Relaxed structures: GaTe

In GaTe, one Ga atom in 27 was replaced by Pt or Bi. All runs used one cell of 54 atoms, in which the atoms and the lattice relaxed.

Pt substituting for Ga in GaTe (Fm-3m), 1 in 27, relaxed in r2SCAN (our DFT code):
{"group": "Fm-3m", "cell": {"a": 17.575}, "sites": [["Ga", "24e", 0, 0, 0.3317], ["Ga", "32f", 0.1665, 0.1665, 0.3335], ["Ga", "48h", 0, 0.1669, 0.1669], ["Pt", "4a", 0, 0, 0], ["Te", "4b", 0, 0, 0.5], ["Te", "24e", 0, 0, 0.1572], ["Te", "32f", 0.1661, 0.1661, 0.1661], ["Te", "48i", 0, 0.1681, 0.3319]]}

Pt substituting for Ga in GaTe (Fm-3m), 1 in 27, relaxed in PBEsol (GPAW):
{"group": "Fm-3m", "cell": {"a": 17.371}, "sites": [["Ga", "24e", 0, 0, 0.3311], ["Ga", "32f", 0.1666, 0.1666, 0.3334], ["Ga", "48h", 0, 0.1669, 0.1669], ["Pt", "4a", 0, 0, 0], ["Te", "4b", 0, 0, 0.5], ["Te", "24e", 0, 0, 0.1575], ["Te", "32f", 0.1663, 0.1663, 0.1663], ["Te", "48i", 0, 0.1677, 0.3323]]}

Pt substituting for Ga in GaTe (Fm-3m), 1 in 27, relaxed in LDA (our DFT code):
{"group": "Fm-3m", "cell": {"a": 17.239}, "sites": [["Ga", "24e", 0, 0, 0.3313], ["Ga", "32f", 0.1666, 0.1666, 0.3334], ["Ga", "48h", 0, 0.1669, 0.1669], ["Pt", "4a", 0, 0, 0], ["Te", "4b", 0, 0, 0.5], ["Te", "24e", 0, 0, 0.1578], ["Te", "32f", 0.1664, 0.1664, 0.1664], ["Te", "48i", 0, 0.1676, 0.3324]]}

Pt substituting for Ga in GaTe (Fm-3m), 1 in 27, relaxed in HSE06 (our DFT code):
{"group": "Fm-3m", "cell": {"a": 17.552}, "sites": [["Ga", "24e", 0, 0, 0.3317], ["Ga", "32f", 0.1665, 0.1665, 0.3335], ["Ga", "48h", 0, 0.167, 0.167], ["Pt", "4a", 0, 0, 0], ["Te", "4b", 0, 0, 0.5], ["Te", "24e", 0, 0, 0.1558], ["Te", "32f", 0.1656, 0.1656, 0.1656], ["Te", "48i", 0, 0.1687, 0.3313]]}

Pt substituting for Ga in GaTe (Fm-3m), 1 in 27, relaxed in HISS (our DFT code):
{"group": "Fm-3m", "cell": {"a": 17.503}, "sites": [["Ga", "24e", 0, 0, 0.3324], ["Ga", "32f", 0.1664, 0.1664, 0.3336], ["Ga", "48h", 0, 0.1671, 0.1671], ["Pt", "4a", 0, 0, 0], ["Te", "4b", 0, 0, 0.5], ["Te", "24e", 0, 0, 0.1553], ["Te", "32f", 0.1653, 0.1653, 0.1653], ["Te", "48i", 0, 0.1693, 0.3307]]}

Bi substituting for Ga in GaTe (Fm-3m), 1 in 27, relaxed in r2SCAN (our DFT code):
{"group": "Fm-3m", "cell": {"a": 17.694}, "sites": [["Bi", "4a", 0, 0, 0], ["Ga", "24e", 0, 0, 0.3362], ["Ga", "32f", 0.1667, 0.1667, 0.3333], ["Ga", "48h", 0, 0.1679, 0.1679], ["Te", "4b", 0, 0, 0.5], ["Te", "24e", 0, 0, 0.1736], ["Te", "32f", 0.1666, 0.1666, 0.1666], ["Te", "48i", 0, 0.1664, 0.3336]]}

Bi substituting for Ga in GaTe (Fm-3m), 1 in 27, relaxed in PBEsol (GPAW):
{"group": "Fm-3m", "cell": {"a": 17.488}, "sites": [["Bi", "4a", 0, 0, 0], ["Ga", "24e", 0, 0, 0.3365], ["Ga", "32f", 0.1667, 0.1667, 0.3333], ["Ga", "48h", 0, 0.1676, 0.1676], ["Te", "4b", 0, 0, 0.5], ["Te", "24e", 0, 0, 0.1744], ["Te", "32f", 0.1667, 0.1667, 0.1667], ["Te", "48i", 0, 0.1665, 0.3335]]}

Bi substituting for Ga in GaTe (Fm-3m), 1 in 27, relaxed in LDA (our DFT code):
{"group": "Fm-3m", "cell": {"a": 17.353}, "sites": [["Bi", "4a", 0, 0, 0], ["Ga", "24e", 0, 0, 0.3365], ["Ga", "32f", 0.1667, 0.1667, 0.3333], ["Ga", "48h", 0, 0.1676, 0.1676], ["Te", "4b", 0, 0, 0.5], ["Te", "24e", 0, 0, 0.1747], ["Te", "32f", 0.1668, 0.1668, 0.1668], ["Te", "48i", 0, 0.1664, 0.3336]]}

Bi substituting for Ga in GaTe (Fm-3m), 1 in 27, relaxed in HSE06 (our DFT code):
{"group": "Fm-3m", "cell": {"a": 17.658}, "sites": [["Bi", "4a", 0, 0, 0], ["Ga", "24e", 0, 0, 0.3363], ["Ga", "32f", 0.1666, 0.1666, 0.3334], ["Ga", "48h", 0, 0.1677, 0.1677], ["Te", "4b", 0, 0, 0.5], ["Te", "24e", 0, 0, 0.1734], ["Te", "32f", 0.1666, 0.1666, 0.1666], ["Te", "48i", 0, 0.1667, 0.3333]]}

Bi substituting for Ga in GaTe (Fm-3m), 1 in 27, relaxed in HISS (our DFT code):
{"group": "Fm-3m", "cell": {"a": 17.6}, "sites": [["Bi", "4a", 0, 0, 0], ["Ga", "24e", 0, 0, 0.3362], ["Ga", "32f", 0.1667, 0.1667, 0.3333], ["Ga", "48h", 0, 0.1679, 0.1679], ["Te", "4b", 0, 0, 0.5], ["Te", "24e", 0, 0, 0.1733], ["Te", "32f", 0.1664, 0.1664, 0.1664], ["Te", "48i", 0, 0.1667, 0.3333]]}
